Relaxed structures: TiAl3

The amount of W in TiAl3 was varied, by putting it in place of one Ti atom in cells of 64, 32 and 16 atoms. In each cell the atoms and the lattice relaxed.

TiAl3 (Pm-3m), relaxed in LDA (VASP):
{"group": "Pm-3m", "cell": {"a": 3.917}, "sites": [["Al", "3c", 0, 0.5, 0.5], ["Ti", "1a", 0, 0, 0]]}

W substituting for Ti in TiAl3 (Pm-3m), 6.25% W, relaxed in r2SCAN (our DFT code):
{"group": "Fm-3m", "cell": {"a": 15.811}, "sites": [["Al", "48h", 0, 0.1245, 0.1245], ["Al", "48i", 0, 0.1252, 0.3748], ["Al", "96k", 0.1246, 0.1246, 0.2494], ["Ti", "4b", 0, 0, 0.5], ["Ti", "8c", 0.25, 0.25, 0.25], ["Ti", "24d", 0, 0.25, 0.25], ["Ti", "24e", 0, 0, 0.2508], ["W", "4a", 0, 0, 0]]}

W substituting for Ti in TiAl3 (Pm-3m), 6.25% W, relaxed in PBEsol (our DFT code):
{"group": "Fm-3m", "cell": {"a": 15.784}, "sites": [["Al", "48h", 0, 0.1245, 0.1245], ["Al", "48i", 0, 0.1252, 0.3748], ["Al", "96k", 0.1246, 0.1246, 0.2494], ["Ti", "4b", 0, 0, 0.5], ["Ti", "8c", 0.25, 0.25, 0.25], ["Ti", "24d", 0, 0.25, 0.25], ["Ti", "24e", 0, 0, 0.251], ["W", "4a", 0, 0, 0]]}

W substituting for Ti in TiAl3 (Pm-3m), 6.25% W, relaxed in r2SCAN+SOC (our DFT code):
{"group": "Fm-3m", "cell": {"a": 15.812}, "sites": [["Al", "48h", 0, 0.1245, 0.1245], ["Al", "48i", 0, 0.1252, 0.3748], ["Al", "96k", 0.1247, 0.1247, 0.2494], ["Ti", "4b", 0, 0, 0.5], ["Ti", "8c", 0.25, 0.25, 0.25], ["Ti", "24d", 0, 0.25, 0.25], ["Ti", "24e", 0, 0, 0.2508], ["W", "4a", 0, 0, 0]]}

W substituting for Ti in TiAl3 (Pm-3m), 6.25% W, relaxed in HISS (our DFT code):
{"group": "Fm-3m", "cell": {"a": 15.757}, "sites": [["Al", "48h", 0, 0.1249, 0.1249], ["Al", "48i", 0, 0.125, 0.375], ["Al", "96k", 0.1246, 0.1246, 0.2496], ["Ti", "4b", 0, 0, 0.5], ["Ti", "8c", 0.25, 0.25, 0.25], ["Ti", "24d", 0, 0.25, 0.25], ["Ti", "24e", 0, 0, 0.2496], ["W", "4a", 0, 0, 0]]}

W substituting for Ti in TiAl3 (Pm-3m), 6.25% W, relaxed in HSE06 (our DFT code):
{"group": "Fm-3m", "cell": {"a": 15.813}, "sites": [["Al", "48h", 0, 0.1247, 0.1247], ["Al", "48i", 0, 0.1251, 0.3749], ["Al", "96k", 0.1246, 0.1246, 0.2495], ["Ti", "4b", 0, 0, 0.5], ["Ti", "8c", 0.25, 0.25, 0.25], ["Ti", "24d", 0, 0.25, 0.25], ["Ti", "24e", 0, 0, 0.2503], ["W", "4a", 0, 0, 0]]}

W substituting for Ti in TiAl3 (Pm-3m), 12.5% W, relaxed in r2SCAN (our DFT code):
{"group": "Pm-3m", "cell": {"a": 7.898}, "sites": [["Al", "12i", 0, 0.2494, 0.2494], ["Al", "12j", 0.2488, 0.2488, 0.5], ["Ti", "1b", 0.5, 0.5, 0.5], ["Ti", "3c", 0, 0.5, 0.5], ["Ti", "3d", 0, 0, 0.5], ["W", "1a", 0, 0, 0]]}

W substituting for Ti in TiAl3 (Pm-3m), 12.5% W, relaxed in PBEsol (our DFT code):
{"group": "Pm-3m", "cell": {"a": 7.886}, "sites": [["Al", "12i", 0, 0.2494, 0.2494], ["Al", "12j", 0.2488, 0.2488, 0.5], ["Ti", "1b", 0.5, 0.5, 0.5], ["Ti", "3c", 0, 0.5, 0.5], ["Ti", "3d", 0, 0, 0.5], ["W", "1a", 0, 0, 0]]}

W substituting for Ti in TiAl3 (Pm-3m), 12.5% W, relaxed in r2SCAN+SOC (our DFT code):
{"group": "Pm-3m", "cell": {"a": 7.899}, "sites": [["Al", "12i", 0, 0.2494, 0.2494], ["Al", "12j", 0.2488, 0.2488, 0.5], ["Ti", "1b", 0.5, 0.5, 0.5], ["Ti", "3c", 0, 0.5, 0.5], ["Ti", "3d", 0, 0, 0.5], ["W", "1a", 0, 0, 0]]}

W substituting for Ti in TiAl3 (Pm-3m), 12.5% W, relaxed in HISS (our DFT code):
{"group": "Pm-3m", "cell": {"a": 7.872}, "sites": [["Al", "12i", 0, 0.2497, 0.2497], ["Al", "12j", 0.2487, 0.2487, 0.5], ["Ti", "1b", 0.5, 0.5, 0.5], ["Ti", "3c", 0, 0.5, 0.5], ["Ti", "3d", 0, 0, 0.5], ["W", "1a", 0, 0, 0]]}

W substituting for Ti in TiAl3 (Pm-3m), 12.5% W, relaxed in HSE06 (our DFT code):
{"group": "Pm-3m", "cell": {"a": 7.9}, "sites": [["Al", "12i", 0, 0.2496, 0.2496], ["Al", "12j", 0.2486, 0.2486, 0.5], ["Ti", "1b", 0.5, 0.5, 0.5], ["Ti", "3c", 0, 0.5, 0.5], ["Ti", "3d", 0, 0, 0.5], ["W", "1a", 0, 0, 0]]}

W substituting for Ti in TiAl3 (Pm-3m), 25% W, relaxed in r2SCAN (our DFT code):
{"group": "Im-3m", "cell": {"a": 7.882}, "sites": [["Al", "24h", 0, 0.2507, 0.2507], ["Ti", "6b", 0, 0, 0.5], ["W", "2a", 0, 0, 0]]}

W substituting for Ti in TiAl3 (Pm-3m), 25% W, relaxed in PBEsol (our DFT code):
{"group": "Im-3m", "cell": {"a": 7.872}, "sites": [["Al", "24h", 0, 0.2507, 0.2507], ["Ti", "6b", 0, 0, 0.5], ["W", "2a", 0, 0, 0]]}

W substituting for Ti in TiAl3 (Pm-3m), 25% W, relaxed in LDA (VASP):
{"group": "Im-3m", "cell": {"a": 7.813}, "sites": [["Al", "24h", 0, 0.2509, 0.2509], ["Ti", "6b", 0, 0, 0.5], ["W", "2a", 0, 0, 0]]}

W substituting for Ti in TiAl3 (Pm-3m), 25% W, relaxed in r2SCAN+SOC (our DFT code):
{"group": "Im-3m", "cell": {"a": 7.883}, "sites": [["Al", "24h", 0, 0.2507, 0.2507], ["Ti", "6b", 0, 0, 0.5], ["W", "2a", 0, 0, 0]]}

W substituting for Ti in TiAl3 (Pm-3m), 25% W, relaxed in HISS (our DFT code):
{"group": "Im-3m", "cell": {"a": 7.854}, "sites": [["Al", "24h", 0, 0.2511, 0.2511], ["Ti", "6b", 0, 0, 0.5], ["W", "2a", 0, 0, 0]]}

W substituting for Ti in TiAl3 (Pm-3m), 25% W, relaxed in HSE06 (our DFT code):
{"group": "Im-3m", "cell": {"a": 7.882}, "sites": [["Al", "24h", 0, 0.251, 0.251], ["Ti", "6b", 0, 0, 0.5], ["W", "2a", 0, 0, 0]]}
